Relaxed crystal structures

KGa(PO4)F (Pna21), relaxed in r2SCAN:
{"group": "Pna2_1", "cell": {"a": 12.714, "b": 6.302, "c": 10.464}, "sites": [["K", "4a", 0.1044, 0.1927, 0], ["K", "4a", 0.1209, 0.7744, 0.2562], ["Ga", "4a", 0.1121, 0.495, 0.5546], ["Ga", "4a", 0.2468, 0.7518, 0.8051], ["P", "4a", -0.0002, 0.328, 0.3043], ["P", "4a", 0.1841, 0.0003, 0.5529], ["O", "4a", 0.0112, 0.5312, 0.6845], ["O", "4a", 0.0134, 0.4826, 0.4173], ["O", "4a", 0.0968, 0.8141, 0.8236], ["O", "4a", 0.0987, 0.1904, 0.2874], ["O", "4a", 0.1139, 0.8071, 0.5241], ["O", "4a", 0.1144, 0.1927, 0.5813], ["O", "4a", 0.2417, 0.4514, 0.1662], ["O", "4a", 0.2428, 0.5406, 0.9369], ["F", "4a", 0.2263, 0.48, 0.4258], ["F", "4a", 0.229, 0.5277, 0.6756]]}

ZnGaO(PO4) (Pnnm), relaxed in r2SCAN:
{"group": "Pnnm", "cell": {"a": 8.14, "b": 8.163, "c": 5.805}, "sites": [["Ga", "4e", 0, 0, 0.232], ["Zn", "4g", 0.3664, 0.145, 0.5], ["P", "4g", 0.2424, 0.2653, 0], ["O", "4g", 0.4076, 0.3746, 0.5], ["O", "4g", 0.4143, 0.3637, 0], ["O", "4g", 0.1147, 0.4013, 0], ["O", "8h", 0.2256, 0.1567, 0.215]]}

ZnGaO(PO4) (P21/c), relaxed in r2SCAN:
{"group": "P2_1/n", "cell": {"a": 8.452, "b": 8.277, "c": 5.729, "beta": 86.79}, "sites": [["Ga", "4e", 0.0373, 0.027, 0.2275], ["Zn", "4e", 0.376, 0.1474, 0.5013], ["P", "4e", 0.2477, 0.2779, 0.0038], ["O", "4e", 0.4199, 0.3737, 0.5025], ["O", "4e", 0.4097, 0.3769, 0.0118], ["O", "4e", 0.1175, 0.4062, 0.0147], ["O", "4e", 0.224, 0.1695, 0.229], ["O", "4e", 0.2476, 0.1676, 0.7963]]}

Zn2CoGa3O8 (R-3m), relaxed in r2SCAN:
{"group": "R-3m", "cell": {"a": 5.855, "c": 14.254}, "sites": [["Co", "3b", 0, 0, 0.5], ["Ga", "9e", 0.5, 0, 0], ["Zn", "6c", 0, 0, 0.1261], ["O", "6c", 0, 0, 0.262], ["O", "18h", 0.8509, 0.1491, 0.415]]}

GaV(BO3)2 (R-3), relaxed in r2SCAN:
{"group": "R-3", "cell": {"a": 4.596, "c": 14.386}, "sites": [["Ga", "3a", 0, 0, 0], ["V", "3b", 0, 0, 0.5], ["B", "6c", 0, 0, 0.252], ["O", "18f", 0.3012, 0.0032, 0.2514]]}

Fe2Ga3N5 (C2), relaxed in r2SCAN:
{"group": "I2", "cell": {"a": 7.11, "b": 4.498, "c": 7.109, "beta": 89.49}, "sites": [["Ga", "2a", 0, 0, 0], ["Fe", "4c", 0.1983, 0.0009, 0.3969], ["Ga", "4c", 0.3991, 0.0035, 0.7995], ["N", "2b", 0.5, 0.2521, 0], ["N", "4c", 0.1002, 0.2526, 0.1991], ["N", "4c", 0.3001, 0.253, 0.6007]]}

Fe2Ga3N5 (Cmc21), relaxed in r2SCAN:
{"group": "Cmc2_1", "cell": {"a": 15.926, "b": 5.532, "c": 5.182}, "sites": [["Ga", "4a", 0, 0.334, 0], ["Ga", "8b", 0.2005, 0.3349, 0.0008], ["Fe", "8b", 0.4011, 0.3361, 0.0018], ["N", "4a", 0, 0.3331, 0.3774], ["N", "8b", 0.2004, 0.3338, 0.377], ["N", "8b", 0.4002, 0.3311, 0.3754]]}

Fe2Ga3N5 (I-4m2), relaxed in r2SCAN:
{"group": "I-4m2", "cell": {"a": 3.171, "c": 22.422}, "sites": [["Ga", "2a", 0, 0, 0], ["Ga", "4e", 0, 0, 0.3993], ["Fe", "4e", 0, 0, 0.2013], ["N", "2c", 0, 0.5, 0.25], ["N", "4f", 0, 0.5, 0.0502], ["N", "4f", 0, 0.5, 0.6509]]}

Fe2Ga3N5 (Cmc21), relaxed in r2SCAN:
{"group": "Cmc2_1", "cell": {"a": 3.175, "b": 27.48, "c": 5.186}, "sites": [["Ga", "4a", 0, 0.0671, 0.0032], ["Fe", "4a", 0, 0.2657, -0.0113], ["Ga", "4a", 0, 0.4666, 0.0033], ["Fe", "4a", 0, 0.668, -0.0007], ["Ga", "4a", 0, 0.8662, 0], ["N", "4a", 0, 0.0668, 0.3794], ["N", "4a", 0, 0.2663, 0.3621], ["N", "4a", 0, 0.4665, 0.3797], ["N", "4a", 0, 0.6666, 0.3732], ["N", "4a", 0, 0.866, 0.3773]]}

Fe2Ga3N5 (Imm2), relaxed in r2SCAN:
{"group": "Imm2", "cell": {"a": 3.177, "b": 15.902, "c": 4.487}, "sites": [["Ga", "2a", 0, 0, 0], ["Fe", "4d", 0, 0.2034, 0.0053], ["Ga", "4d", 0, 0.4005, -0.0016], ["N", "2b", 0, 0.5, 0.2513], ["N", "4d", 0, 0.1, 0.2507], ["N", "4d", 0, 0.2998, 0.2489]]}

Fe2Ga2AlN5 (I-4m2), relaxed in r2SCAN:
{"group": "I-4m2", "cell": {"a": 3.152, "c": 22.296}, "sites": [["Al", "2a", 0, 0, 0], ["Ga", "4e", 0, 0, 0.4013], ["Fe", "4e", 0, 0, 0.2006], ["N", "2c", 0, 0.5, 0.25], ["N", "4f", 0, 0.5, 0.0471], ["N", "4f", 0, 0.5, 0.6495]]}

Mn2GaGe2N5 (C222), relaxed in r2SCAN:
{"group": "C222", "cell": {"a": 4.695, "b": 21.837, "c": 4.535}, "sites": [["Ga", "2a", 0, 0, 0], ["Ga", "2c", 0.5, 0, 0.5], ["Mn", "4g", 0, 0.3946, 0], ["Ge", "4h", 0, 0.0985, 0.5], ["Mn", "4h", 0, 0.3007, 0.5], ["Ge", "4g", 0, 0.2001, 0], ["N", "8l", 0.2406, 0.05, 0.2633], ["N", "8l", 0.208, 0.1504, 0.7436], ["N", "4k", 0.25, 0.25, 0.2097]]}

Fe2Ga3N5 (I-4m2), relaxed in PBEsol:
{"group": "I-4m2", "cell": {"a": 3.106, "c": 21.691}, "sites": [["Ga", "2a", 0, 0, 0], ["Ga", "4e", 0, 0, 0.3935], ["Fe", "4e", 0, 0, 0.2083], ["N", "2c", 0, 0.5, 0.25], ["N", "4f", 0, 0.5, 0.053], ["N", "4f", 0, 0.5, 0.6592]]}
